Relaxed structures from a DFT study of Bi at the Σ7 (321)[-111] symmetric tilt grain boundary in fcc Au

They can include metastable forms and reference structures, such as a clean host or a free molecule. Learned potentials proposed many of the starting structures, and made any amorphous part.

A periodic cell (Au132), relaxed in r2SCAN with the first 18 atoms held:
132
Lattice="9.5251 -4.4549 0 2.3813 8.9099 0 0 0 24.8377" pbc="T T T"
Au 8.779 -3.311 0.603
Au 6.398 1.144 0.603
Au 4.017 5.599 0.603
Au 6.603 -1.615 1.002
Au 4.222 2.84 1.002
Au 11.365 2.84 1.002
Au 4.09 -0.271 1.448
Au 1.708 4.184 1.448
Au 8.852 4.184 1.448
Au 7.662 -0.271 23.39
Au 5.28 4.184 23.39
Au 2.899 8.639 23.39
Au 10.175 -1.615 23.836
Au 7.794 2.84 23.836
Au 5.412 7.295 23.836
Au 2.826 1.144 24.235
Au 9.97 1.144 24.235
Au 7.588 5.599 24.235
Au 1.785 1.401 2.006
Au 8.929 1.401 2.006
Au 6.548 5.856 2.006
Au 8.941 -1.387 2.651
Au 6.559 3.069 2.651
Au 4.178 7.524 2.651
Au 6.562 0.177 3.248
Au 4.181 4.632 3.248
Au 11.324 4.632 3.248
Au 6.56 -2.72 3.684
Au 4.178 1.735 3.683
Au 1.797 6.19 3.684
Au 4.192 -1.118 4.254
Au 1.81 3.337 4.255
Au 8.954 3.337 4.255
Au 1.821 0.497 4.828
Au 8.965 0.497 4.829
Au 6.583 4.953 4.828
Au 8.945 -2.373 5.404
Au 6.564 2.082 5.404
Au 4.182 6.537 5.403
Au 6.573 -0.789 5.947
Au 4.191 3.665 5.947
Au 11.334 3.664 5.947
Au 4.194 0.815 6.461
Au 1.813 5.27 6.463
Au 8.957 5.27 6.461
Au 1.821 2.398 7.002
Au 8.964 2.398 7.002
Au 6.582 6.853 7.001
Au 1.8 -0.472 7.583
Au 8.946 -0.473 7.584
Au 6.563 3.983 7.582
Au 8.954 -3.308 8.152
Au 6.574 1.147 8.152
Au 4.192 5.602 8.153
Au 6.593 -1.71 8.721
Au 4.211 2.745 8.722
Au 11.354 2.744 8.725
Au 4.202 -0.159 9.158
Au 1.821 4.297 9.162
Au 8.964 4.297 9.159
Au 1.826 1.416 9.754
Au 8.971 1.416 9.755
Au 6.588 5.871 9.754
Au 8.987 -1.366 10.428
Au 6.603 3.088 10.422
Au 4.222 7.544 10.423
Au 9.057 -4.154 10.941
Au 6.677 0.3 10.941
Au 4.294 4.757 10.944
Au 6.547 -2.824 11.394
Au 4.168 1.629 11.393
Au 1.782 6.084 11.404
Au 4.388 -1.121 11.814
Au 2.011 3.333 11.815
Au 9.149 3.337 11.813
Au 7.873 -1.102 13.023
Au 5.499 3.35 13.02
Au 3.12 7.811 13.019
Au 0.542 1.669 13.399
Au 7.692 1.666 13.401
Au 5.307 6.119 13.399
Au 3.061 0.305 13.835
Au 10.202 0.294 13.841
Au 7.822 4.754 13.84
Au 5.356 -1.381 14.441
Au 2.98 3.077 14.44
Au 10.124 3.072 14.436
Au 7.736 -3.045 15.055
Au 5.358 1.411 15.054
Au 2.973 5.867 15.053
Au 0.595 -0.135 15.653
Au 7.739 -0.137 15.657
Au 5.359 4.319 15.654
Au 10.12 -1.703 16.098
Au 7.74 2.754 16.098
Au 5.356 7.209 16.095
Au 2.974 1.141 16.672
Au 10.118 1.142 16.674
Au 7.736 5.597 16.674
Au 2.965 3.987 17.25
Au 10.108 3.987 17.25
Au 5.345 -0.467 17.25
Au 7.747 -2.051 17.814
Au 5.366 2.405 17.813
Au 2.986 6.859 17.812
Au 0.601 0.821 18.362
Au 7.745 0.821 18.363
Au 5.364 5.276 18.361
Au 2.977 -0.785 18.885
Au 10.121 -0.785 18.886
Au 7.74 3.67 18.886
Au 5.356 -2.368 19.432
Au 2.975 2.087 19.431
Au 10.119 2.087 19.431
Au 5.377 0.505 19.999
Au 2.996 4.959 19.999
Au 10.14 4.959 19.999
Au 7.749 -1.109 20.573
Au 5.368 3.346 20.573
Au 2.987 7.801 20.572
Au 0.597 1.738 21.149
Au 7.741 1.739 21.149
Au 5.359 6.193 21.149
Au 2.984 0.18 21.591
Au 10.128 0.18 21.591
Au 7.747 4.636 21.592
Au 5.365 -1.379 22.188
Au 2.984 3.076 22.187
Au 10.128 3.076 22.188
Au 7.74 -3.048 22.827
Au 5.359 1.407 22.828
Au 2.978 5.862 22.827

A slab (Au132), relaxed in r2SCAN with the first 18 atoms held:
132
Lattice="9.5251 -4.4549 0 2.3813 8.9099 0 0 0 36.47" pbc="T T F"
Au 7.639 -0.264 16.785
Au 5.258 4.191 16.785
Au 2.877 8.646 16.785
Au 10.143 -1.607 17.227
Au 7.762 2.848 17.227
Au 5.381 7.303 17.227
Au 2.788 1.154 17.635
Au 9.932 1.154 17.635
Au 7.551 5.609 17.635
Au 8.762 -3.309 18.842
Au 6.381 1.146 18.842
Au 4 5.601 18.842
Au 6.585 -1.618 19.24
Au 4.204 2.837 19.24
Au 11.348 2.837 19.24
Au 4.077 -0.269 19.674
Au 1.695 4.186 19.674
Au 8.839 4.186 19.674
Au 7.942 -1.031 6.512
Au 5.56 3.424 6.511
Au 3.179 7.878 6.512
Au 0.701 1.764 6.869
Au 7.844 1.764 6.868
Au 5.463 6.219 6.869
Au 3.116 0.184 7.269
Au 10.26 0.184 7.269
Au 7.879 4.639 7.268
Au 5.442 -1.448 7.708
Au 3.061 3.007 7.709
Au 10.205 3.007 7.709
Au 7.754 -3.108 8.351
Au 5.373 1.347 8.351
Au 2.992 5.802 8.351
Au 0.572 -0.124 9.11
Au 7.715 -0.125 9.11
Au 5.334 4.33 9.11
Au 10.115 -1.7 9.565
Au 7.734 2.755 9.564
Au 5.353 7.21 9.565
Au 2.984 1.165 10.07
Au 10.128 1.165 10.07
Au 7.746 5.62 10.07
Au 5.326 -0.452 10.627
Au 2.945 4.003 10.628
Au 10.089 4.003 10.627
Au 7.733 -2.06 11.199
Au 5.352 2.395 11.198
Au 2.971 6.85 11.199
Au 0.596 0.819 11.78
Au 7.74 0.819 11.78
Au 5.359 5.274 11.78
Au 2.969 -0.776 12.3
Au 10.113 -0.776 12.3
Au 7.732 3.679 12.3
Au 5.349 -2.353 12.824
Au 2.968 2.102 12.824
Au 10.112 2.102 12.823
Au 5.362 0.513 13.395
Au 2.981 4.968 13.395
Au 10.125 4.968 13.395
Au 7.736 -1.11 13.972
Au 5.354 3.345 13.972
Au 2.973 7.799 13.972
Au 0.58 1.742 14.546
Au 7.723 1.742 14.546
Au 5.342 6.197 14.546
Au 2.968 0.194 14.991
Au 10.112 0.194 14.991
Au 7.731 4.649 14.991
Au 5.344 -1.372 15.584
Au 2.963 3.083 15.584
Au 10.107 3.083 15.584
Au 7.712 -3.043 16.236
Au 5.331 1.412 16.235
Au 2.95 5.866 16.236
Au 1.771 1.41 20.249
Au 8.915 1.41 20.249
Au 6.534 5.865 20.249
Au 8.924 -1.374 20.887
Au 6.543 3.081 20.887
Au 4.162 7.536 20.887
Au 6.544 0.186 21.482
Au 4.163 4.641 21.482
Au 11.306 4.641 21.482
Au 6.54 -2.717 21.926
Au 4.159 1.738 21.926
Au 1.777 6.192 21.926
Au 4.166 -1.111 22.5
Au 1.785 3.344 22.5
Au 8.929 3.344 22.5
Au 1.792 0.512 23.079
Au 8.936 0.512 23.079
Au 6.555 4.967 23.079
Au 8.922 -2.354 23.647
Au 6.54 2.1 23.647
Au 4.159 6.555 23.647
Au 6.54 -0.777 24.172
Au 4.159 3.678 24.172
Au 11.303 3.678 24.172
Au 4.168 0.819 24.692
Au 1.787 5.274 24.692
Au 8.931 5.274 24.692
Au 1.778 2.396 25.274
Au 8.922 2.396 25.274
Au 6.54 6.851 25.275
Au 1.752 -0.451 25.845
Au 8.895 -0.451 25.845
Au 6.514 4.004 25.845
Au 8.934 -3.288 26.402
Au 6.552 1.167 26.402
Au 4.171 5.622 26.402
Au 6.539 -1.698 26.908
Au 4.158 2.757 26.908
Au 11.302 2.757 26.908
Au 4.139 -0.122 27.363
Au 1.758 4.332 27.363
Au 8.902 4.333 27.363
Au 1.795 1.349 28.122
Au 8.939 1.349 28.122
Au 6.558 5.803 28.122
Au 9.008 -1.446 28.763
Au 6.626 3.009 28.763
Au 4.245 7.464 28.764
Au 6.681 0.187 29.204
Au 4.3 4.642 29.204
Au 11.444 4.642 29.204
Au 6.647 -2.688 29.605
Au 4.266 1.767 29.605
Au 1.884 6.222 29.605
Au 4.362 -1.028 29.961
Au 1.981 3.427 29.961
Au 9.125 3.427 29.961

A slab (Au131Bi), relaxed in r2SCAN with the first 18 atoms held:
132
Lattice="9.5251 -4.4549 0 2.3813 8.9099 0 0 0 36.47" pbc="T T F"
Au 7.639 -0.264 16.785
Au 5.258 4.191 16.785
Au 2.877 8.646 16.785
Au 10.143 -1.607 17.227
Au 7.762 2.848 17.227
Au 5.381 7.303 17.227
Au 2.788 1.154 17.635
Au 9.932 1.154 17.635
Au 7.551 5.609 17.635
Au 8.763 -3.309 18.842
Au 6.381 1.146 18.842
Au 4 5.601 18.842
Au 6.585 -1.618 19.24
Au 4.204 2.837 19.24
Au 11.348 2.837 19.24
Au 4.077 -0.269 19.674
Au 1.695 4.186 19.674
Au 8.839 4.186 19.674
Au 7.924 -1.012 6.51
Au 5.543 3.44 6.513
Au 3.161 7.897 6.512
Au 0.682 1.782 6.869
Au 7.827 1.781 6.867
Au 5.446 6.237 6.869
Au 3.1 0.202 7.268
Au 10.243 0.202 7.266
Au 7.862 4.656 7.269
Au 5.425 -1.431 7.708
Au 3.043 3.024 7.709
Au 10.187 3.024 7.709
Au 7.737 -3.091 8.35
Au 5.356 1.363 8.353
Au 2.974 5.818 8.352
Au 0.555 -0.11 9.11
Au 7.7 -0.111 9.109
Au 5.318 4.346 9.11
Au 10.1 -1.685 9.565
Au 7.718 2.769 9.564
Au 5.337 7.225 9.564
Au 2.968 1.178 10.071
Au 10.112 1.178 10.069
Au 7.731 5.633 10.071
Au 5.313 -0.441 10.629
Au 2.931 4.015 10.629
Au 10.074 4.015 10.627
Au 7.72 -2.05 11.198
Au 5.339 2.406 11.198
Au 2.957 6.862 11.198
Au 0.585 0.828 11.781
Au 7.728 0.828 11.779
Au 5.348 5.283 11.779
Au 2.958 -0.769 12.3
Au 10.102 -0.768 12.301
Au 7.722 3.687 12.3
Au 5.34 -2.345 12.825
Au 2.959 2.11 12.824
Au 10.102 2.109 12.824
Au 5.354 0.52 13.397
Au 2.974 4.974 13.396
Au 10.119 4.974 13.395
Au 7.728 -1.106 13.971
Au 5.348 3.349 13.972
Au 2.966 7.803 13.972
Au 0.575 1.746 14.547
Au 7.719 1.746 14.544
Au 5.338 6.201 14.543
Au 2.962 0.196 14.99
Au 10.106 0.196 14.99
Au 7.727 4.652 14.989
Au 5.341 -1.37 15.585
Au 2.96 3.085 15.584
Au 10.104 3.085 15.585
Au 7.71 -3.044 16.237
Au 5.33 1.411 16.236
Au 2.949 5.866 16.238
Au 8.913 1.406 20.25
Au 6.534 5.868 20.247
Au 1.77 1.414 20.255
Au 8.928 -1.379 20.896
Au 6.541 3.085 20.879
Au 4.16 7.543 20.881
Au 6.544 0.179 21.478
Au 4.154 4.64 21.475
Au 11.303 4.644 21.488
Au 6.542 -2.705 21.93
Au 4.155 1.737 21.912
Au 1.769 6.196 21.918
Au 4.163 -1.105 22.501
Au 1.779 3.348 22.514
Au 8.926 3.346 22.496
Au 1.788 0.518 23.086
Au 8.938 0.509 23.083
Au 6.548 4.974 23.06
Au 6.536 2.092 23.623
Au 4.138 6.549 23.623
Au 8.929 -2.349 23.673
Au 6.558 -0.759 24.19
Au 4.141 3.672 24.163
Au 11.297 3.673 24.173
Au 4.163 0.832 24.681
Au 1.772 5.252 24.722
Au 8.929 5.285 24.667
Au 6.524 6.861 25.25
Au 1.779 2.413 25.325
Au 8.912 2.383 25.267
Au 1.753 -0.45 25.837
Au 6.508 3.979 25.785
Au 8.972 -0.443 25.886
Au 8.958 -3.309 26.417
Au 6.575 1.161 26.421
Au 4.103 5.613 26.374
Au 6.564 -1.714 26.891
Au 11.288 2.734 26.878
Au 4.171 2.767 26.908
Au 4.152 -0.122 27.345
Au 8.914 4.338 27.332
Au 1.855 4.246 27.669
Au 6.52 5.833 27.929
Au 9.028 1.363 28.14
Au 1.866 1.465 28.201
Au 9.046 -1.44 28.673
Au 6.662 2.975 28.71
Au 4.282 7.546 28.703
Au 9.13 -4.202 29.223
Au 6.762 0.159 29.192
Au 4.21 4.607 29.219
Au 4.342 1.679 29.528
Au 1.939 6.349 29.552
Au 6.791 -2.628 29.712
Au 4.405 -1.093 29.973
Au 9.166 3.476 29.997
Bi 6.758 5.019 30.787

A slab (Au132Bi), relaxed in r2SCAN with the first 18 atoms held:
133
Lattice="9.5251 -4.4549 0 2.3813 8.9099 0 0 0 36.47" pbc="T T F"
Au 7.639 -0.264 16.785
Au 5.258 4.191 16.785
Au 2.877 8.646 16.785
Au 10.143 -1.607 17.227
Au 7.762 2.848 17.227
Au 5.381 7.303 17.227
Au 2.788 1.154 17.635
Au 9.932 1.154 17.635
Au 7.551 5.609 17.635
Au 8.763 -3.309 18.842
Au 6.381 1.146 18.842
Au 4 5.601 18.842
Au 6.585 -1.618 19.24
Au 4.204 2.837 19.24
Au 11.348 2.837 19.24
Au 4.077 -0.269 19.674
Au 1.695 4.186 19.674
Au 8.839 4.186 19.674
Au 7.926 -1.022 6.514
Au 5.548 3.429 6.507
Au 3.167 7.885 6.514
Au 0.687 1.771 6.872
Au 7.83 1.772 6.865
Au 5.45 6.225 6.864
Au 3.105 0.191 7.266
Au 10.247 0.191 7.267
Au 7.864 4.646 7.268
Au 5.428 -1.442 7.71
Au 3.049 3.013 7.705
Au 10.191 3.013 7.708
Au 2.98 5.806 8.349
Au 7.74 -3.102 8.352
Au 5.36 1.354 8.351
Au 0.559 -0.118 9.111
Au 7.703 -0.118 9.111
Au 5.323 4.336 9.107
Au 10.103 -1.693 9.566
Au 7.724 2.761 9.563
Au 5.34 7.215 9.563
Au 2.972 1.17 10.068
Au 10.117 1.171 10.07
Au 7.734 5.625 10.069
Au 5.315 -0.448 10.629
Au 2.936 4.007 10.627
Au 10.078 4.007 10.629
Au 7.723 -2.056 11.198
Au 5.342 2.398 11.195
Au 2.961 6.853 11.197
Au 0.588 0.822 11.779
Au 7.731 0.823 11.779
Au 5.35 5.277 11.78
Au 2.96 -0.773 12.299
Au 10.105 -0.773 12.3
Au 7.724 3.682 12.3
Au 5.341 -2.352 12.825
Au 2.961 2.104 12.824
Au 10.105 2.104 12.824
Au 5.356 0.517 13.394
Au 2.975 4.97 13.395
Au 10.119 4.971 13.397
Au 7.73 -1.109 13.97
Au 5.349 3.346 13.969
Au 2.967 7.802 13.973
Au 0.575 1.744 14.544
Au 7.718 1.743 14.543
Au 5.337 6.198 14.546
Au 2.963 0.194 14.99
Au 10.108 0.194 14.99
Au 7.727 4.649 14.992
Au 5.342 -1.371 15.582
Au 2.961 3.084 15.584
Au 10.104 3.083 15.583
Au 7.711 -3.044 16.238
Au 5.329 1.411 16.234
Au 2.948 5.866 16.237
Au 6.532 5.862 20.249
Au 1.769 1.41 20.25
Au 8.914 1.41 20.254
Au 8.926 -1.372 20.884
Au 6.542 3.079 20.892
Au 4.16 7.538 20.888
Au 6.545 0.188 21.479
Au 4.161 4.639 21.482
Au 11.305 4.642 21.485
Au 6.54 -2.713 21.923
Au 4.156 1.737 21.926
Au 1.778 6.193 21.916
Au 4.162 -1.109 22.494
Au 1.782 3.347 22.508
Au 8.934 3.346 22.494
Au 1.791 0.515 23.083
Au 8.938 0.51 23.081
Au 6.552 4.965 23.079
Au 4.155 6.552 23.646
Au 8.921 -2.355 23.654
Au 6.539 2.101 23.651
Au 6.54 -0.779 24.164
Au 4.154 3.674 24.174
Au 11.309 3.684 24.184
Au 4.168 0.811 24.695
Au 1.79 5.291 24.695
Au 8.929 5.273 24.682
Au 1.77 2.398 25.279
Au 8.927 2.417 25.262
Au 6.542 6.838 25.269
Au 1.757 -0.473 25.842
Au 8.906 -0.428 25.836
Au 6.512 4 25.861
Au 8.933 -3.299 26.439
Au 6.55 1.166 26.399
Au 4.195 5.6 26.402
Au 6.518 -1.703 26.905
Au 4.165 2.729 26.908
Au 11.319 2.771 26.95
Au 4.146 -0.155 27.37
Au 1.794 4.328 27.373
Au 8.906 4.386 27.37
Au 1.803 1.33 28.062
Au 8.922 1.488 28.072
Au 6.591 5.782 28.219
Au 8.92 -1.294 28.554
Au 4.3 7.344 28.742
Au 6.62 3.054 28.825
Au 6.638 0.275 29.202
Au 4.202 4.559 29.202
Au 11.615 4.456 29.308
Au 4.233 1.779 29.629
Au 1.838 6.103 29.616
Au 6.602 -2.592 29.733
Au 4.326 -0.968 30.009
Au 9.148 3.503 29.968
Au 1.869 3.307 30.069
Bi 9.088 -2.417 31.141

A slab (Au131Bi), relaxed in r2SCAN with the first 18 atoms held:
132
Lattice="9.5251 -4.4549 0 2.3813 8.9099 0 0 0 36.47" pbc="T T F"
Au 7.639 -0.264 16.785
Au 5.258 4.191 16.785
Au 2.877 8.646 16.785
Au 10.143 -1.607 17.227
Au 7.762 2.848 17.227
Au 5.381 7.303 17.227
Au 2.788 1.154 17.635
Au 9.932 1.154 17.635
Au 7.551 5.609 17.635
Au 8.763 -3.309 18.842
Au 6.381 1.146 18.842
Au 4 5.601 18.842
Au 6.585 -1.618 19.24
Au 4.204 2.837 19.24
Au 11.348 2.837 19.24
Au 4.077 -0.269 19.674
Au 1.695 4.186 19.674
Au 8.839 4.186 19.674
Au 7.927 -1.02 6.509
Au 5.546 3.436 6.511
Au 3.164 7.893 6.511
Au 0.686 1.777 6.862
Au 7.829 1.777 6.868
Au 5.449 6.231 6.866
Au 3.103 0.198 7.265
Au 10.245 0.197 7.268
Au 7.865 4.652 7.264
Au 5.428 -1.435 7.704
Au 3.046 3.019 7.704
Au 10.19 3.019 7.708
Au 7.74 -3.097 8.349
Au 2.978 5.813 8.349
Au 5.358 1.36 8.353
Au 0.56 -0.111 9.107
Au 7.702 -0.113 9.108
Au 5.321 4.342 9.109
Au 10.103 -1.689 9.562
Au 7.721 2.767 9.564
Au 5.341 7.222 9.561
Au 2.972 1.176 10.069
Au 10.115 1.175 10.07
Au 7.734 5.63 10.068
Au 5.315 -0.443 10.627
Au 2.933 4.012 10.627
Au 10.077 4.013 10.627
Au 7.723 -2.051 11.195
Au 5.341 2.404 11.199
Au 2.959 6.858 11.194
Au 0.586 0.827 11.777
Au 7.73 0.827 11.78
Au 5.35 5.283 11.779
Au 2.96 -0.768 12.298
Au 10.104 -0.768 12.299
Au 7.723 3.686 12.301
Au 5.341 -2.347 12.823
Au 2.96 2.109 12.825
Au 10.104 2.109 12.824
Au 5.356 0.519 13.396
Au 2.975 4.974 13.395
Au 10.119 4.974 13.396
Au 7.729 -1.107 13.969
Au 5.35 3.35 13.971
Au 2.968 7.803 13.968
Au 0.576 1.747 14.541
Au 7.719 1.743 14.545
Au 5.339 6.199 14.543
Au 2.963 0.195 14.99
Au 10.108 0.196 14.99
Au 7.728 4.652 14.991
Au 5.342 -1.37 15.584
Au 2.96 3.085 15.585
Au 10.106 3.084 15.583
Au 7.714 -3.044 16.238
Au 5.33 1.413 16.237
Au 2.95 5.867 16.236
Au 1.766 1.408 20.246
Au 6.533 5.865 20.249
Au 8.915 1.412 20.251
Au 8.924 -1.373 20.885
Au 6.543 3.083 20.889
Au 4.16 7.538 20.892
Au 6.546 0.19 21.481
Au 4.164 4.647 21.482
Au 11.312 4.637 21.492
Au 6.547 -2.716 21.918
Au 4.157 1.742 21.919
Au 1.78 6.202 21.923
Au 4.166 -1.109 22.494
Au 1.79 3.348 22.49
Au 8.941 3.35 22.501
Au 1.794 0.517 23.082
Au 8.942 0.518 23.078
Au 6.562 4.97 23.077
Au 8.933 -2.355 23.643
Au 6.552 2.105 23.645
Au 4.164 6.557 23.655
Au 6.548 -0.774 24.166
Au 4.166 3.682 24.169
Au 11.309 3.669 24.223
Au 4.178 0.821 24.675
Au 1.8 5.284 24.677
Au 8.946 5.279 24.682
Au 1.784 2.401 25.277
Au 8.956 2.397 25.292
Au 6.551 6.849 25.27
Au 1.746 -0.469 25.847
Au 8.916 -0.438 25.838
Au 6.537 4.004 25.837
Au 8.954 -3.288 26.411
Au 6.6 1.173 26.393
Au 4.186 5.617 26.419
Au 6.567 -1.677 26.895
Au 4.165 2.75 26.885
Au 11.326 2.751 27.051
Au 4.149 -0.122 27.33
Au 1.772 4.365 27.347
Au 8.929 4.373 27.348
Au 1.819 1.32 28.098
Au 6.577 5.847 28.1
Au 9.013 1.435 28.219
Au 9.031 -1.347 28.731
Au 6.646 3.029 28.696
Au 4.17 7.436 28.834
Au 6.679 0.249 29.179
Au 4.363 4.606 29.199
Au 9.038 -4.086 29.276
Au 6.64 -2.527 29.631
Au 4.291 1.776 29.593
Au 4.31 -0.982 29.94
Au 2.013 3.376 29.935
Au 9.007 3.67 30.011
Bi 1.814 6.326 30.043

A slab (Au132), relaxed in r2SCAN with the first 18 atoms held:
132
Lattice="9.5251 -4.4549 0 2.3813 8.9099 0 0 0 36.47" pbc="T T F"
Au 7.639 -0.264 16.785
Au 5.258 4.191 16.785
Au 2.877 8.646 16.785
Au 10.143 -1.607 17.227
Au 7.762 2.848 17.227
Au 5.381 7.303 17.227
Au 2.788 1.154 17.635
Au 9.932 1.154 17.635
Au 7.551 5.609 17.635
Au 8.763 -3.309 18.842
Au 6.381 1.146 18.842
Au 4 5.601 18.842
Au 6.585 -1.618 19.24
Au 4.204 2.837 19.24
Au 11.348 2.837 19.24
Au 4.077 -0.269 19.674
Au 1.695 4.186 19.674
Au 8.839 4.186 19.674
Au 7.938 -1.017 6.51
Au 5.556 3.437 6.516
Au 3.175 7.891 6.511
Au 0.697 1.776 6.868
Au 7.84 1.777 6.866
Au 5.46 6.232 6.869
Au 3.112 0.197 7.267
Au 10.256 0.197 7.268
Au 7.876 4.652 7.266
Au 5.439 -1.436 7.705
Au 3.056 3.019 7.711
Au 10.2 3.019 7.707
Au 7.75 -3.096 8.349
Au 5.368 1.357 8.352
Au 2.987 5.814 8.353
Au 0.566 -0.115 9.109
Au 7.711 -0.114 9.109
Au 5.328 4.343 9.112
Au 10.11 -1.69 9.564
Au 7.728 2.766 9.563
Au 5.347 7.221 9.565
Au 2.979 1.175 10.07
Au 10.122 1.175 10.07
Au 7.741 5.63 10.069
Au 5.322 -0.444 10.627
Au 2.939 4.012 10.629
Au 10.083 4.012 10.627
Au 7.728 -2.052 11.198
Au 5.347 2.402 11.197
Au 2.966 6.858 11.2
Au 0.591 0.826 11.779
Au 7.736 0.826 11.78
Au 5.355 5.281 11.781
Au 2.965 -0.77 12.3
Au 10.108 -0.771 12.3
Au 7.728 3.685 12.3
Au 5.347 -2.348 12.825
Au 2.964 2.107 12.823
Au 10.108 2.107 12.824
Au 5.36 0.518 13.395
Au 2.977 4.973 13.396
Au 10.124 4.972 13.395
Au 7.733 -1.108 13.972
Au 5.353 3.348 13.971
Au 2.971 7.803 13.972
Au 0.578 1.745 14.546
Au 7.722 1.744 14.544
Au 5.342 6.2 14.544
Au 2.967 0.196 14.99
Au 10.109 0.196 14.991
Au 7.73 4.651 14.99
Au 5.343 -1.37 15.585
Au 2.962 3.084 15.583
Au 10.106 3.084 15.584
Au 7.712 -3.045 16.236
Au 5.331 1.413 16.235
Au 2.951 5.867 16.235
Au 6.532 5.865 20.249
Au 1.767 1.411 20.251
Au 8.915 1.406 20.252
Au 8.926 -1.382 20.897
Au 6.542 3.08 20.878
Au 4.159 7.539 20.884
Au 6.548 0.181 21.481
Au 4.15 4.633 21.478
Au 11.306 4.641 21.492
Au 6.544 -2.714 21.925
Au 4.154 1.735 21.918
Au 1.767 6.189 21.921
Au 4.163 -1.105 22.495
Au 1.779 3.336 22.515
Au 8.925 3.339 22.497
Au 1.789 0.511 23.092
Au 8.943 0.497 23.088
Au 6.547 4.962 23.058
Au 6.534 2.088 23.632
Au 4.126 6.538 23.626
Au 8.932 -2.357 23.679
Au 6.56 -0.77 24.181
Au 4.139 3.665 24.172
Au 11.293 3.664 24.176
Au 4.16 0.831 24.694
Au 1.764 5.239 24.731
Au 8.927 5.274 24.674
Au 6.515 6.875 25.207
Au 1.779 2.407 25.337
Au 8.909 2.374 25.268
Au 1.74 -0.459 25.838
Au 6.507 3.972 25.787
Au 8.961 -0.453 25.896
Au 8.944 -3.321 26.416
Au 6.566 1.133 26.407
Au 4.068 5.598 26.381
Au 6.557 -1.729 26.889
Au 11.267 2.728 26.886
Au 4.161 2.76 26.926
Au 4.127 -0.128 27.363
Au 8.889 4.328 27.35
Au 1.824 4.23 27.683
Au 6.484 5.903 27.836
Au 8.995 1.348 28.17
Au 1.829 1.438 28.213
Au 9.028 -1.452 28.692
Au 6.635 2.923 28.666
Au 4.25 7.53 28.737
Au 9.075 -4.222 29.223
Au 6.718 0.116 29.192
Au 4.217 4.598 29.219
Au 4.312 1.685 29.538
Au 1.906 6.33 29.559
Au 6.771 -2.637 29.736
Au 4.375 -1.104 29.999
Au 9.101 3.475 30.01
Au 6.751 5.051 30.424
